Relaxed point defects in Ag4TeSO4 (P213)

Each is one defect in a periodic cell, named by the atoms that it adds and removes. Nearby atoms may have rearranged, and its site needn't be the most stable one. Unless it was free, the lattice is the bulk crystal's, which may come from another functional.

One Ag vacancy (Ag31O32S8Te8, net moment 0.8 μB), relaxed in r2SCAN:
79
Lattice="-8.742 -8.742 0 0 8.742 8.742 -8.742 0 -8.742" pbc="T T T"
Ag -8.792 -0.051 -8.694
O -11.181 -1.982 -6.782
O -15.036 -6.376 -6.275
O -13.429 -4.528 -6.303
S -14.186 -5.507 -5.463
Ag -11.288 -4.133 -5.232
O -13.185 -6.307 -4.686
Ag -9.63 -1.784 -4.585
O -14.999 -4.724 -4.48
Ag -8.635 4.153 -4.351
O -10.63 0.339 -4.27
Ag -8.68 -4.426 -4.242
Ag -13.949 -2.561 -4.131
O -8.737 1.839 -3.949
Ag -6.901 0.044 -3.624
S -9.796 1.062 -3.257
Te -11.523 -2.83 -2.783
Ag -12.833 -5.249 -2.53
O -10.696 -6.792 -2.437
O -9.105 0.023 -2.426
O -10.65 1.93 -2.431
O -6.788 -2.438 -1.983
O -8.397 -4.269 -1.898
O -15.519 -2.375 -1.917
O -8.408 4.553 -1.946
Ag -13.29 -0.869 -1.809
Ag -4.704 -0.91 -1.829
Te -5.885 1.571 -1.505
S -7.608 -3.277 -1.105
S -7.637 5.51 -1.096
Ag -10.544 4.161 -0.921
Ag -10.536 -4.592 -0.754
O -8.575 -2.449 -0.319
O -8.617 6.319 -0.307
Ag -12.198 1.816 -0.237
Ag -3.451 1.831 -0.177
O -6.763 -4.035 -0.132
Ag -8.798 -0.082 -0.087
O -6.82 4.716 -0.123
Ag -4.401 -4.292 0.079
O -11.167 -0.339 0.133
O -2.415 -0.35 0.146
Ag -4.449 4.442 0.094
Ag -7.869 2.552 0.212
Ag -7.791 -6.193 0.323
O -4.248 -1.92 0.327
O -12.971 -1.93 0.357
Ag -6.192 0.21 0.903
Ag -14.906 0.275 0.938
S -11.983 -1.11 1.122
S -3.26 -1.114 1.109
Te -10.268 2.853 1.54
Te -1.448 2.706 1.593
Ag -8.966 -3.538 1.806
O -4.029 -0.128 1.932
Ag -8.895 5.252 1.865
O -11.13 -1.953 1.964
O -12.746 -0.126 1.952
O -6.345 2.465 2.416
O -4.692 4.262 2.458
Ag -8.535 0.856 2.554
Te -7.187 -1.569 2.849
Te -7.274 7.335 2.809
S -5.487 3.291 3.271
Ag -2.511 4.521 3.474
O -4.53 2.446 4.046
Ag -9.579 -1.907 4.205
O -6.3 4.082 4.248
Ag -12.966 0.083 4.318
Ag -4.253 0.073 4.304
O -10.609 0.296 4.51
Ag -5.333 6.273 4.479
O -8.844 1.929 4.714
Ag -6.9 -0.226 5.259
S -9.817 1.101 5.494
Te -2.906 5.912 5.864
Ag -4.158 3.475 6.201
O -9.043 0.156 6.35
Te -5.909 1.536 7.229
